Relaxed structures from a DFT study of an O vacancy near the interface of amorphous Al2O3 on amorphous InGaZn4O7

They can include metastable forms and reference structures, such as a clean host or a free molecule. Learned potentials proposed many of the starting structures, and made any amorphous part.

A periodic cell (Al52Ga11In11O154Zn44), relaxed in HSE06:
272
Lattice="11 0 0 0 11 0 0 0 25.5228" pbc="T T T"
Al 3.624 1.343 0.034
Zn 3.569 4.383 0.037
Zn 0.561 1.339 0.183
O 5.515 3.872 0.162
O 8.572 7.766 0.168
Al 10.694 4.585 0.323
Zn 2.248 6.974 0.361
Zn 10.527 7.909 0.42
Zn 5.098 8.639 0.363
Ga 6.651 0.499 0.494
O 7.011 9.731 0.563
In 7.587 5.83 0.661
O 3.209 8.843 0.769
Zn 8.627 2.293 1.415
O 3.004 5.61 1.42
O 6.02 7.205 1.412
O 3.965 1.857 1.692
O 10.442 1.552 1.825
O 6.877 1.357 2.102
O 7.779 3.978 2.055
O 10.877 4.477 2.106
O 0.878 7.602 2.09
In 7.755 8.455 2.103
In 5.73 3.192 2.257
Zn 4.473 6.522 2.37
O 8.658 6.585 2.543
Zn 1.369 5.699 2.564
Zn 2.377 8.902 2.607
Zn 10.725 10.897 2.799
O 9.544 9.358 2.946
Ga 3.065 0.959 3.05
O 1.688 10.683 3.046
Zn 0.341 2.796 3.15
O 4.883 4.873 3.298
Zn 10.5 7.695 3.533
In 8.943 4.824 3.633
O 3.807 7.914 3.613
O 6.966 9.582 3.63
O 4.409 0.014 3.848
O 2.186 2.448 3.79
Zn 6.316 0.642 3.856
O 5.557 2.541 4.359
O 1.968 5.462 4.438
Zn 5.299 8.937 4.44
In 3.45 3.857 4.62
Ga 8.645 10.002 4.592
O 10.217 3.4 4.678
O 10.278 0.154 4.788
Zn 5.769 5.71 4.826
O 0.931 8.379 4.861
O 9.966 6.306 5.012
Zn 2.618 7.314 5.067
Zn 1.027 10.325 5.19
O 7.589 5.009 5.281
O 7.678 0.416 5.362
O 6.353 7.361 5.555
Zn 4.268 0.465 5.736
In 0.393 4.831 5.725
O 8.927 8.62 5.777
Ga 8.127 6.854 5.907
Zn 9.42 1.525 5.953
O 4.645 4.635 6.073
O 2.413 0.224 6.211
In 6.454 3.211 6.185
O 5.106 9.74 6.198
In 10.747 7.944 6.587
O 1.803 3.578 6.673
O 3.254 7.734 6.836
Zn 6.644 10.801 6.925
O 5.379 1.455 7.03
Zn 1.512 1.654 7.038
O 8.193 2.454 7.156
Zn 5.336 8.133 7.232
O 0.561 6.163 7.405
O 0.735 9.473 7.493
Zn 2.763 9.585 7.461
O 10.702 1.464 7.617
O 8.729 6.896 7.73
Zn 4.69 5.123 7.949
O 6.254 4.044 8.189
Zn 2.326 6.79 8.212
Ga 1.962 3.833 8.521
O 5.596 6.755 8.536
O 6.785 9.638 8.461
Zn 4.237 1.19 8.586
Zn 9.698 2.856 8.566
Zn 0.041 10.824 8.676
Zn 6.997 2.378 8.82
Zn 7.304 5.628 8.847
O 2.56 2.131 8.92
Zn 10.223 5.725 8.924
O 3.833 10.311 8.925
O 3.116 5.124 9.095
In 8.357 8.508 9.16
O 0.386 4.026 9.406
O 8.782 4.468 9.373
O 9.515 10.129 9.731
O 2.331 7.774 9.814
O 5.685 1.406 9.944
O 8.559 2.047 10.1
Zn 5.718 10.244 10.095
O 10.408 7.138 10.236
O 1.168 10.972 10.29
O 7.534 7.092 10.424
Zn 5.537 7.288 10.394
In 2.845 9.626 10.695
Ga 8.567 0.374 10.844
In 2.142 1.701 11.002
Ga 1.051 7.3 10.999
Ga 8.42 3.685 11.14
Zn 3.513 5.098 11.137
O 4.754 8.85 11.222
Ga 5.412 2.458 11.416
O 6.597 3.894 11.362
Zn 0.371 4.397 11.362
O 7.184 10.377 11.387
O 3.715 3.193 11.538
Zn 10.791 9.992 11.472
O 3.476 0.324 11.835
Zn 8.968 6.949 11.753
O 9.595 4.95 11.887
O 4.935 6.144 11.935
O 1.713 5.783 11.96
O 1.194 8.789 12.055
O 9.776 0.442 12.207
O 0.72 2.675 12.161
O 9.426 8.635 12.68
Zn 6.462 5.298 12.781
O 8.439 2.644 12.907
Zn 4.742 7.872 12.957
O 5.633 1.617 13.146
Zn 7.768 9.589 13.054
Ga 10.174 1.999 13.159
Al 4.105 0.553 13.437
O 7.978 6.238 13.633
Al 2.027 6.081 13.782
Zn 0.021 8.522 13.754
Zn 9.68 5.329 13.867
O 3.026 7.53 13.863
Zn 4.277 3.311 14.043
Ga 7.099 2.417 14.138
O 6.306 8.358 14.079
Zn 1.546 2.698 14.158
O 3.191 1.718 14.276
O 6.145 4.067 14.343
O 2.675 4.499 14.269
O 0.353 6.624 14.313
O 0.213 1.237 14.414
O 10.517 3.717 14.396
O 4.194 10.007 14.356
O 7.211 10.638 14.632
O 1.24 9.627 14.844
Al 2.845 8.905 14.947
Al 7.485 7.325 14.969
Al 5.764 9.788 15.252
Al 0.376 0.003 15.568
O 7.809 1.878 15.783
O 8.832 7.946 15.869
Al 8.136 0.159 16.003
O 4.255 5.715 16.023
O 9.737 10.429 15.985
Al 10.785 3.822 16.107
Al 5.851 4.794 16.061
O 4.568 3.28 16.181
Al 2.952 4.432 16.175
O 6.688 6.399 16.205
Al 0.562 6.533 16.188
O 1.509 3.249 16.261
O 5.322 0.203 16.55
O 10.121 5.481 16.549
O 3.135 8.37 16.59
O 6.201 8.895 16.707
O 7.41 4.197 16.945
Al 9.734 8.921 16.947
O 0.926 0.547 17.063
Al 4.841 1.807 17.12
O 0.331 8.134 17.063
O 9.862 2.936 17.241
Al 1.623 2.004 17.544
Al 7.976 2.578 17.499
Al 8.598 5.369 17.538
Al 3.536 6.502 17.474
O 7.715 10.952 17.729
Al 6.414 7.456 17.78
Al 1.896 8.648 17.843
O 3.291 1.55 17.957
O 3.039 4.747 17.952
Al 6.048 10.233 17.967
O 6.181 2.369 18.197
O 5.038 6.547 18.467
O 7.786 6.591 18.534
O 2.436 7.216 18.662
O 9.513 9.428 18.655
O 2.211 10.035 18.839
O 1.097 2.947 18.934
O 8.805 1.88 19.035
Al 10.202 3.072 19.096
O 9.174 4.576 19.1
O 6.002 8.817 19.096
Al 8.931 0.119 19.208
Al 3.325 0.337 19.247
O 5.083 0.132 19.315
Al 2.506 4.188 19.516
Al 5.751 3.104 19.72
O 3.956 3.117 20.109
O 6.462 4.694 20.065
O 1.134 5.303 20.085
Al 8.18 5.634 20.139
Al 5.199 5.927 20.108
Al 10.007 8.511 20.058
O 0.734 8.411 20.159
O 10.679 0.252 20.263
Al 2.027 6.966 20.358
Al 1.178 10.149 20.425
O 9.319 7.009 20.454
O 3.574 5.575 20.65
Al 5.058 8.637 20.578
O 7.768 10.816 20.552
Al 6.112 0.338 20.839
O 2.451 0.418 20.787
O 10.524 3.026 20.937
O 3.33 8.33 20.992
O 5.915 2.061 21.135
O 5.865 7.153 21.207
Al 0.558 4.359 21.424
O 9.521 9.188 21.642
Al 10.749 1.425 21.662
O 5.31 9.991 21.655
Al 4.278 2.625 21.843
O 2.18 3.765 22.035
O 8.38 5.55 22.014
O 1.846 6.641 22.15
Al 9.031 7.3 22.182
Al 8.417 10.496 22.22
O 0.953 10.077 22.36
O 9.244 1.133 22.524
Al 3.284 5.329 22.513
Al 2.356 0.319 22.576
O 3.967 1.147 22.765
O 4.719 4.073 22.819
Al 2.995 8.063 22.757
O 1.074 1.617 22.923
O 6.849 0.323 22.996
O 10.783 4.816 22.961
O 7.642 7.923 23.017
Al 5.984 7.21 23.093
O 4.221 6.815 23.173
Al 8.952 4.591 23.337
O 10.444 7.493 23.262
O 7.559 3.379 23.399
Al 10.622 9.308 23.362
Al 5.079 10.569 23.377
Al 7.908 1.66 23.547
O 3.265 9.848 23.482
Al 0.823 6.356 23.651
Al 1.648 3.261 23.762
O 8.972 9.948 23.885
Al 6.046 4.21 24.006
O 2.279 5.082 24.085
O 5.761 8.867 24.081
O 6.547 5.869 24.218
O 1.947 7.869 24.219
Al 7.71 8.892 24.546
O 3.013 2.728 24.758
Al 2.125 9.572 24.996
O 5.054 0.412 25.075
O 0.392 3.161 25.085
O 9.081 4.746 25.118
O 0.305 9.537 25.073
O 8.024 1.475 25.269
O 0.35 6.154 25.416
O 2.179 0.318 25.501

A periodic cell (Al52Ga11In11O154Zn44, charge +1, net moment 1 μB), relaxed in HSE06:
272
Lattice="11 0 0 0 11 0 0 0 25.5228" pbc="T T T"
Al 3.62 1.351 0.027
Zn 3.575 4.388 0.045
O 5.516 3.873 0.143
Zn 0.555 1.338 0.184
O 8.566 7.76 0.164
Al 10.694 4.578 0.339
Zn 2.227 6.992 0.389
Zn 10.515 7.903 0.435
Zn 5.094 8.642 0.38
Ga 6.638 0.496 0.498
O 6.998 9.728 0.572
In 7.575 5.815 0.668
O 3.206 8.855 0.765
Zn 8.617 2.292 1.406
O 2.999 5.61 1.414
O 6.013 7.203 1.405
O 3.955 1.865 1.683
O 10.428 1.548 1.802
O 7.764 3.97 2.041
O 6.865 1.359 2.096
O 10.874 4.463 2.118
O 0.888 7.594 2.077
In 7.747 8.436 2.109
In 5.721 3.191 2.249
Zn 4.471 6.515 2.365
O 8.648 6.564 2.527
Zn 1.373 5.678 2.572
Zn 2.389 8.892 2.605
Zn 10.703 10.883 2.742
O 9.551 9.333 2.929
Ga 3.072 0.961 3.041
O 1.688 10.681 3.005
Zn 0.334 2.771 3.154
O 4.887 4.867 3.285
Zn 10.514 7.681 3.519
In 8.941 4.803 3.618
O 3.814 7.91 3.605
O 6.978 9.583 3.627
Zn 6.323 0.632 3.838
O 2.171 2.414 3.821
O 4.41 10.994 3.832
O 5.51 2.522 4.361
O 1.967 5.451 4.441
Zn 5.291 8.962 4.415
In 3.461 3.848 4.614
Ga 8.668 10.004 4.577
O 10.305 0.152 4.744
O 10.2 3.363 4.692
Zn 5.782 5.725 4.795
O 0.963 8.397 4.838
O 9.958 6.324 4.99
Zn 1.097 10.351 5.034
Zn 2.63 7.286 5.055
O 7.694 0.428 5.324
O 7.59 4.999 5.268
O 6.381 7.374 5.519
Zn 4.293 0.491 5.718
In 0.383 4.833 5.727
Zn 9.416 1.574 5.843
O 8.946 8.654 5.805
Ga 8.162 6.868 5.862
In 6.449 3.238 6.15
O 4.663 4.659 6.058
O 2.422 0.208 6.178
O 5.109 9.747 6.197
In 10.792 7.999 6.559
O 1.828 3.578 6.681
Zn 1.458 1.685 6.811
O 3.278 7.717 6.821
Zn 6.672 10.79 6.884
O 5.399 1.458 7.051
O 8.174 2.425 7.119
Zn 5.313 8.082 7.149
O 0.572 6.197 7.393
Zn 2.801 9.587 7.417
O 10.72 1.456 7.555
O 0.816 9.386 7.624
O 8.7 6.877 7.706
Zn 4.674 5.11 7.934
O 6.235 4.021 8.201
Zn 2.323 6.81 8.203
Zn 9.687 2.849 8.44
Ga 1.952 3.799 8.531
O 5.6 6.761 8.512
O 6.839 9.717 8.473
Zn 4.201 1.187 8.559
Zn 0.09 10.847 8.612
Zn 6.928 2.277 8.706
Zn 7.296 5.646 8.694
Zn 10.259 5.744 8.868
O 3.842 10.306 8.924
O 2.612 2.168 9.046
O 3.109 5.111 9.094
In 8.345 8.479 9.096
O 8.79 4.486 9.199
O 0.382 4.025 9.423
O 9.538 10.097 9.683
O 5.666 1.386 9.946
O 2.424 7.707 9.867
O 8.564 2.036 10.054
Zn 5.711 10.236 10.053
O 10.424 7.081 10.277
O 1.168 10.971 10.283
O 7.557 7.088 10.428
Zn 5.569 7.301 10.366
Ga 8.53 0.33 10.714
In 2.861 9.624 10.672
Ga 8.392 3.747 10.866
In 2.131 1.69 11.034
Ga 1.08 7.26 10.975
Zn 3.524 5.136 11.053
O 4.774 8.858 11.215
Zn 10.788 9.943 11.32
Ga 5.441 2.412 11.418
O 6.651 3.821 11.413
Zn 0.349 4.378 11.364
O 7.168 10.384 11.374
O 3.789 3.258 11.696
O 9.525 4.86 11.804
Zn 8.985 6.911 11.77
O 3.423 0.313 11.905
O 4.933 6.148 11.916
O 1.694 5.761 12.001
O 1.181 8.78 12.009
O 9.679 0.303 12.169
O 0.655 2.629 12.176
Zn 6.414 5.268 12.751
O 9.41 8.533 12.812
Zn 4.803 7.9 12.927
Ga 10.144 1.81 13.049
Zn 7.833 9.656 13.024
O 5.621 1.571 13.161
O 8.522 2.713 13.193
Al 4.056 0.591 13.5
Zn 9.182 4.635 13.728
O 7.958 6.121 13.656
Zn 0.119 8.611 13.669
Zn 4.167 3.432 13.753
Al 2.063 6.137 13.754
O 3.095 7.566 13.831
O 6.371 8.367 14.09
Ga 7.011 2.359 14.197
Zn 1.446 2.782 14.193
O 3.146 1.833 14.265
O 6.073 4.046 14.337
O 2.659 4.605 14.407
O 4.207 10.038 14.43
O 0.099 1.309 14.472
O 10.749 4.008 14.491
O 0.607 6.816 14.536
O 7.228 10.688 14.622
O 1.276 9.711 14.837
Al 7.532 7.291 14.932
Al 2.852 8.904 14.946
Al 5.817 9.785 15.258
Al 0.347 0.035 15.575
O 7.729 1.906 15.868
O 9.058 7.825 15.854
Al 8.097 0.212 16.031
Al 10.658 6.978 15.962
O 9.686 10.443 15.968
Al 5.889 4.792 16.057
O 4.278 5.693 16.061
Al 10.846 3.901 16.196
Al 3.154 4.255 16.207
O 6.714 6.422 16.188
O 4.659 3.243 16.279
O 1.552 3.286 16.32
O 5.369 0.165 16.596
O 3.055 8.238 16.563
O 10.185 5.51 16.738
O 6.398 8.904 16.702
O 7.422 4.221 16.977
O 0.854 0.583 17.084
O 0.243 8.239 17.089
Al 9.66 9.069 17.054
Al 4.899 1.764 17.202
O 9.846 3.016 17.269
Al 3.589 6.506 17.509
Al 1.629 1.996 17.573
Al 7.973 2.595 17.555
Al 8.635 5.303 17.66
Al 6.445 7.437 17.79
O 7.76 10.95 17.764
O 2.917 4.819 17.889
Al 1.849 8.606 17.855
O 3.297 1.515 17.953
Al 6.101 10.226 18.01
O 6.225 2.361 18.268
O 5.078 6.5 18.473
O 7.825 6.597 18.543
O 2.425 7.19 18.658
O 9.464 9.44 18.742
O 2.211 10.019 18.803
O 1.105 2.952 18.948
O 8.831 1.89 19.055
Al 10.219 3.069 19.145
O 5.948 8.786 19.069
Al 3.338 0.298 19.249
O 9.162 4.552 19.206
O 5.104 0.134 19.33
Al 8.944 0.147 19.288
Al 2.493 4.219 19.498
Al 5.758 3.123 19.765
O 3.954 3.164 20.065
O 6.476 4.711 20.101
O 1.125 5.298 20.096
Al 5.204 5.931 20.144
O 0.731 8.412 20.129
Al 10.004 8.504 20.113
Al 8.17 5.637 20.217
O 10.675 0.257 20.268
Al 2.03 6.962 20.367
Al 1.175 10.146 20.424
O 9.304 7.012 20.497
O 3.561 5.598 20.633
Al 5.042 8.644 20.59
O 7.746 10.822 20.576
O 2.45 0.401 20.774
Al 6.1 0.366 20.911
O 10.549 3.009 20.962
O 3.312 8.335 20.983
O 5.869 2.086 21.168
O 5.869 7.17 21.211
Al 0.581 4.344 21.444
Al 10.75 1.411 21.695
O 9.526 9.202 21.67
O 5.286 9.991 21.662
Al 4.197 2.663 21.842
O 2.222 3.739 22.028
O 8.377 5.559 22.064
O 1.838 6.643 22.15
Al 9.024 7.298 22.23
Al 8.399 10.487 22.248
O 0.94 10.083 22.351
O 9.23 1.128 22.528
Al 3.288 5.345 22.526
Al 2.35 0.318 22.579
O 3.945 1.157 22.749
O 4.718 4.105 22.796
Al 2.981 8.073 22.762
O 1.076 1.619 22.929
O 6.826 0.334 22.971
O 10.795 4.807 22.964
O 7.629 7.955 23.019
Al 5.976 7.228 23.113
O 4.215 6.831 23.159
O 10.447 7.498 23.277
O 7.558 3.384 23.389
Al 8.966 4.574 23.36
Al 10.615 9.316 23.384
Al 5.058 10.561 23.391
Al 7.89 1.665 23.546
O 3.251 9.848 23.474
Al 0.826 6.356 23.667
Al 1.654 3.266 23.778
O 8.961 9.957 23.907
Al 6.042 4.221 23.993
O 2.274 5.083 24.073
O 5.744 8.875 24.088
O 6.537 5.881 24.214
O 1.942 7.868 24.224
Al 7.702 8.896 24.57
O 3.032 2.74 24.744
Al 2.119 9.576 25.004
O 5.045 0.413 25.067
O 0.401 3.164 25.089
O 9.082 4.732 25.127
O 0.301 9.54 25.081
O 8.003 1.469 25.261
O 0.344 6.147 25.42
O 2.176 0.328 25.472
